Relaxed structures: Cmc21 Bi2SiO5(100) on I-42d CuBSe2(101)

2 cells of Bi2SiO5(100) on 2 of CuBSe2(101), with [001] along [010]; the film is strained by +0.5% and −0.7% in the plane and +0.1% along its normal. The learned potential PET-MAD placed the film on the substrate, for up to three pairs of terminations. DFT then relaxed up to 6 Å on each side of the interface, with the rest of the substrate held and the rest of the film rigid, and the same atoms of each slab alone.

The interface (16 B, 24 Bi, 16 Cu, 60 O, 32 Se and 12 Si atoms), relaxed in r2SCAN+rVV10:
160
Lattice="5.2733 0 0 0 10.9908 0 0 0 56" pbc="T T F"
Se 1.959 2.655 7.435
Se 4.596 8.151 7.435
Cu 0.083 1.523 7.705
Cu 2.72 7.018 7.705
Cu 0.25 3.924 8.487
Cu 2.887 9.419 8.487
Se 3.881 0.511 9.036
Se 1.244 6.006 9.036
B 2.577 2.156 9.335
B 5.213 7.652 9.335
Se 3.709 3.82 9.964
Se 1.072 9.315 9.964
B 0.003 0.025 10.533
B 2.639 5.52 10.533
Se 1.303 1.599 10.9
Se 3.94 7.095 10.9
Cu 5.271 3.41 11.69
Cu 2.634 8.906 11.69
Se 1.562 5.089 12.265
Se 4.199 10.585 12.265
Cu 2.637 1.285 12.839
Cu 0 6.781 12.839
Se 3.955 3.092 13.631
Se 1.318 8.588 13.631
B 2.637 4.666 13.996
B 0 10.161 13.996
Se 1.075 0.86 14.574
Se 3.712 6.356 14.574
B 0 2.55 15.153
B 2.637 8.046 15.153
Se 1.318 4.124 15.518
Se 3.955 9.619 15.518
Cu 2.637 0.435 16.309
Cu 0 5.931 16.309
Se 4.198 2.125 16.888
Se 1.562 7.621 16.888
Cu 2.637 3.815 17.466
Cu 0 9.311 17.466
Se 1.318 0.127 18.258
Se 3.955 5.622 18.258
B 0 1.7 18.623
B 2.637 7.196 18.623
Se 1.075 3.39 19.201
Se 3.712 8.886 19.201
B 5.266 5.084 19.781
B 2.633 10.569 19.77
Se 1.32 6.646 20.149
Se 3.953 1.15 20.161
Cu 2.643 2.965 20.938
Cu 0.002 8.446 20.921
Se 4.186 4.672 21.508
Se 1.552 10.141 21.471
Cu 0.036 0.862 22.099
Cu 2.597 6.334 22.126
Se 3.959 8.123 22.841
Se 1.306 2.697 22.874
B 0.044 4.326 23.22
B 2.644 9.678 23.174
Se 3.686 0.396 23.797
Se 1.113 5.9 23.906
B 2.523 2.163 24.454
B 5.231 7.606 24.46
Se 1.286 9.293 24.646
Se 4.066 3.706 24.759
O 2.079 1.881 25.721
O 4.664 7.521 25.723
Bi 3.083 0.128 26.535
O 4.972 0.849 26.684
O 2.09 6.338 26.706
Bi 4.038 5.783 26.785
Bi 0.437 2.587 27.446
Bi 1.446 8.101 27.562
O 3.736 2.871 28.39
O 3.444 8.246 28.436
O 1.354 1.183 28.768
O 0.594 6.751 28.95
O 2.407 4.804 29.611
O 4.932 10.15 29.553
Si 3.615 3.676 29.784
Si 3.652 9.129 29.791
Si 0.994 0.087 29.886
O 5.065 4.477 29.92
O 2.264 10.031 29.889
Si 1.005 5.592 29.984
O 3.4 2.854 31.154
O 3.771 8.353 31.195
O 0.814 0.727 31.354
O 1.092 6.172 31.48
Bi 3.824 0.608 32.347
Bi 1.188 3.019 32.345
Bi 3.824 6.103 32.347
Bi 1.188 8.515 32.345
O 2.412 1.766 33.637
O 5.048 1.864 33.636
O 2.411 4.513 33.635
O 5.048 4.61 33.636
O 2.412 7.261 33.637
O 5.048 7.359 33.636
O 2.411 10.009 33.635
O 5.048 10.106 33.636
Bi 1.188 0.274 34.926
Bi 3.824 3.355 34.925
Bi 1.188 5.769 34.926
Bi 3.824 8.85 34.925
O 3.476 0.031 36.026
O 0.838 3.601 36.031
O 3.476 5.526 36.026
O 0.838 9.096 36.031
Si 3.588 0.824 37.421
O 5.009 1.668 37.423
O 2.373 1.962 37.424
Si 0.951 2.805 37.424
Si 3.588 6.32 37.421
O 5.009 7.163 37.423
O 2.373 7.457 37.424
Si 0.951 8.3 37.424
O 3.475 0.024 38.811
O 0.838 3.602 38.815
O 3.475 5.52 38.811
O 0.838 9.098 38.815
Bi 1.188 0.272 39.916
Bi 3.824 3.356 39.918
Bi 1.188 5.767 39.916
Bi 3.824 8.851 39.918
O 2.411 1.765 41.207
O 5.048 1.863 41.207
O 2.412 4.514 41.208
O 5.048 4.612 41.207
O 2.411 7.261 41.207
O 5.048 7.358 41.207
O 2.412 10.009 41.208
O 5.048 10.107 41.207
Bi 3.824 0.607 42.496
Bi 1.188 3.021 42.497
Bi 3.824 6.102 42.496
Bi 1.188 8.517 42.497
O 0.899 0.632 43.507
O 3.536 3.005 43.506
O 0.899 6.128 43.507
O 3.536 8.5 43.506
Si 0.969 0.053 45.011
Si 3.606 3.584 45.011
Si 0.969 5.548 45.011
Si 3.606 9.079 45.011
O 5.043 4.397 45.224
O 2.407 4.737 45.225
O 5.043 9.892 45.224
O 2.407 10.233 45.225
O 0.735 1.196 46.125
O 3.373 2.441 46.125
O 0.735 6.691 46.125
O 3.373 7.937 46.125
Bi 3.948 0.814 47.565
Bi 1.311 2.82 47.564
Bi 3.948 6.31 47.565
Bi 1.311 8.316 47.564
O 2.189 1.268 48.548
O 2.189 6.763 48.548
O 4.826 2.367 48.55
O 4.826 7.862 48.55

The strained slab of Cmc21 Bi2SiO5(100) alone (24 Bi, 60 O and 12 Si atoms), relaxed in r2SCAN+rVV10:
96
Lattice="5.2733 0 0 0 10.9908 0 0 0 35.84" pbc="T T F"
O 2.185 1.211 6.811
O 4.823 2.331 6.81
O 2.185 6.707 6.811
O 4.822 7.826 6.81
Bi 3.962 0.762 7.771
Bi 1.325 2.781 7.771
Bi 3.962 6.257 7.771
Bi 1.325 8.276 7.77
O 0.738 1.155 9.226
O 3.374 2.388 9.226
O 0.738 6.65 9.226
O 3.374 7.884 9.225
O 5.029 4.367 10.126
O 2.392 4.671 10.126
O 5.029 9.862 10.126
O 2.392 10.167 10.125
Si 0.968 0.011 10.339
Si 3.605 3.532 10.34
Si 0.968 5.506 10.339
Si 3.605 9.027 10.339
O 0.91 0.587 11.846
O 3.546 2.955 11.846
O 0.91 6.082 11.846
O 3.546 8.45 11.845
Bi 3.814 0.563 12.846
Bi 1.178 2.974 12.844
Bi 3.814 6.059 12.846
Bi 1.178 8.47 12.844
O 2.402 1.721 14.136
O 5.037 1.819 14.135
O 2.401 4.469 14.134
O 5.038 4.565 14.135
O 2.402 7.217 14.136
O 5.037 7.315 14.135
O 2.401 9.964 14.134
O 5.038 10.061 14.135
Bi 1.178 0.229 15.425
Bi 3.814 3.31 15.424
Bi 1.178 5.724 15.425
Bi 3.814 8.805 15.424
O 0.828 3.556 16.531
O 3.466 5.482 16.525
O 0.828 9.052 16.531
O 3.466 10.977 16.525
Si 3.578 0.78 17.92
O 4.999 1.623 17.922
O 2.363 1.917 17.923
Si 0.941 2.76 17.923
Si 3.578 6.275 17.92
O 4.999 7.118 17.922
O 2.363 7.412 17.923
Si 0.941 8.255 17.923
O 0.828 3.558 19.314
O 3.465 5.475 19.31
O 0.828 9.053 19.314
O 3.465 10.97 19.31
Bi 1.178 0.227 20.415
Bi 3.814 3.311 20.417
Bi 1.178 5.722 20.415
Bi 3.814 8.806 20.417
O 2.401 1.721 21.706
O 5.038 1.818 21.706
O 2.402 4.469 21.707
O 5.037 4.567 21.706
O 2.401 7.216 21.706
O 5.038 7.313 21.706
O 2.402 9.964 21.707
O 5.037 10.062 21.706
Bi 3.814 0.562 22.995
Bi 1.178 2.977 22.996
Bi 3.814 6.058 22.995
Bi 1.178 8.472 22.996
O 0.889 0.588 24.006
O 3.526 2.96 24.005
O 0.889 6.083 24.006
O 3.526 8.456 24.005
Si 0.959 0.008 25.51
Si 3.596 3.539 25.51
Si 0.959 5.504 25.51
Si 3.596 9.035 25.51
O 5.033 4.352 25.723
O 2.397 4.693 25.724
O 5.033 9.848 25.723
O 2.397 10.188 25.724
O 0.725 1.151 26.624
O 3.363 2.397 26.624
O 0.725 6.646 26.624
O 3.363 7.892 26.624
Bi 3.938 0.769 28.064
Bi 1.301 2.776 28.063
Bi 3.938 6.265 28.064
Bi 1.301 8.271 28.063
O 2.179 1.223 29.047
O 4.816 2.322 29.049
O 2.179 6.718 29.047
O 4.816 7.818 29.049

The interface (16 B, 24 Bi, 16 Cu, 60 O, 32 Se and 12 Si atoms), relaxed in r2SCAN+rVV10:
160
Lattice="5.2733 0 0 0 10.9908 0 0 0 56" pbc="T T F"
Se 3.919 0.525 7.535
Se 1.282 6.02 7.535
Se 3.727 3.812 8.233
Se 1.09 9.307 8.233
B 2.926 1.992 8.419
B 0.29 7.487 8.419
B 2.629 5.412 8.953
B 5.266 10.907 8.953
Se 1.237 1.632 9.349
Se 3.874 7.128 9.349
Cu 5.215 3.471 10.081
Cu 2.579 8.966 10.081
Se 1.568 5.069 10.707
Se 4.205 10.565 10.707
Cu 2.64 1.29 11.24
Cu 0.004 6.785 11.24
Se 3.953 3.096 12.056
Se 1.316 8.592 12.056
B 2.634 4.658 12.432
B 5.271 10.153 12.432
Se 1.075 0.86 13
Se 3.712 6.356 13
B 0 2.55 13.578
B 2.637 8.046 13.578
Se 1.318 4.124 13.943
Se 3.955 9.619 13.943
Cu 2.637 0.435 14.735
Cu 0 5.931 14.735
Se 4.198 2.125 15.313
Se 1.562 7.621 15.313
Cu 2.637 3.815 15.891
Cu 0 9.311 15.891
Se 1.318 0.127 16.683
Se 3.955 5.622 16.683
B 0 1.7 17.048
B 2.637 7.196 17.048
Se 1.075 3.39 17.626
Se 3.712 8.886 17.626
B 0 5.08 18.205
B 2.637 10.576 18.205
Se 3.955 1.159 18.57
Se 1.318 6.654 18.57
Cu 2.637 2.965 19.361
Cu 0 8.461 19.361
Se 4.21 4.656 19.932
Se 1.575 10.146 19.939
Cu 5.228 0.79 20.529
Cu 2.604 6.296 20.523
Se 1.283 2.605 21.267
Se 3.942 8.101 21.279
B 0.01 4.208 21.659
B 2.65 9.7 21.668
Se 3.733 0.379 22.317
Se 1.12 5.862 22.31
B 2.601 2.096 22.769
B 0.007 7.569 22.757
Se 3.863 3.731 23.109
Se 1.296 9.162 23.142
Cu 5.266 10.989 24.1
Cu 2.583 5.586 24.213
Se 1.709 1.641 24.583
Se 4.51 7.155 24.653
Cu 5.248 3.074 24.835
Cu 2.8 8.576 24.904
O 4.65 10.589 26.011
O 2.045 5.106 26.138
O 2.027 9.749 26.217
O 4.59 3.965 26.441
Bi 2.997 0.357 27.072
Bi 3.782 5.719 27.216
Bi 0.275 9.138 27.195
Bi 1.215 3.592 27.293
O 0.878 0.024 28.435
O 0.583 5.445 28.535
O 3.582 9.563 28.571
O 3.156 4.154 28.749
O 4.777 2.086 29.491
O 2.081 7.482 29.472
Si 0.754 1.001 29.713
O 2.139 1.929 29.726
Si 0.777 6.488 29.749
O 4.717 7.487 29.713
Si 3.384 8.48 29.747
Si 3.424 2.986 29.825
O 0.594 0.291 31.151
O 0.852 5.828 31.218
O 3.241 9.117 31.223
O 3.49 3.557 31.328
Bi 3.607 0.42 32.25
Bi 0.97 3.504 32.252
Bi 3.607 5.916 32.25
Bi 0.97 9 32.252
O 4.83 1.914 33.541
O 2.195 2.011 33.541
O 4.831 4.663 33.542
O 2.194 4.761 33.542
O 4.83 7.41 33.541
O 2.195 7.507 33.541
O 4.831 10.158 33.542
O 2.194 10.256 33.542
Bi 0.97 0.756 34.831
Bi 3.607 3.17 34.832
Bi 0.97 6.251 34.831
Bi 3.607 8.666 34.832
O 3.257 1.002 35.937
O 0.622 2.927 35.932
O 3.257 6.497 35.937
O 0.622 8.423 35.932
Si 3.371 0.206 37.329
Si 0.734 3.721 37.326
O 2.155 4.564 37.329
O 4.792 4.858 37.33
Si 3.371 5.701 37.329
Si 0.734 9.216 37.326
O 2.155 10.059 37.329
O 4.792 10.354 37.33
O 3.257 1.003 38.721
O 0.621 2.921 38.716
O 3.257 6.499 38.721
O 0.621 8.416 38.716
Bi 0.97 0.757 39.823
Bi 3.607 3.168 39.821
Bi 0.97 6.252 39.823
Bi 3.607 8.663 39.821
O 4.831 1.915 41.113
O 2.194 2.013 41.113
O 4.83 4.662 41.112
O 2.195 4.759 41.112
O 4.831 7.41 41.113
O 2.194 7.508 41.113
O 4.83 10.157 41.112
O 2.195 10.254 41.112
Bi 3.607 0.422 42.403
Bi 0.97 3.503 42.402
Bi 3.607 5.918 42.403
Bi 0.97 8.999 42.402
O 0.682 0.406 43.412
O 3.319 3.529 43.413
O 0.682 5.901 43.412
O 3.319 9.024 43.413
Si 0.752 0.985 44.916
Si 3.389 2.949 44.916
Si 0.752 6.48 44.916
Si 3.389 8.445 44.916
O 2.189 1.798 45.129
O 4.826 2.138 45.131
O 2.189 7.293 45.129
O 4.826 7.634 45.131
O 3.154 4.092 46.03
O 0.519 5.338 46.031
O 3.154 9.587 46.03
O 0.519 10.833 46.031
Bi 3.73 0.222 47.47
Bi 1.094 3.711 47.471
Bi 3.73 5.717 47.47
Bi 1.094 9.206 47.471
O 4.608 4.164 48.454
O 1.972 5.263 48.456
O 4.608 9.66 48.454
O 1.972 10.759 48.456
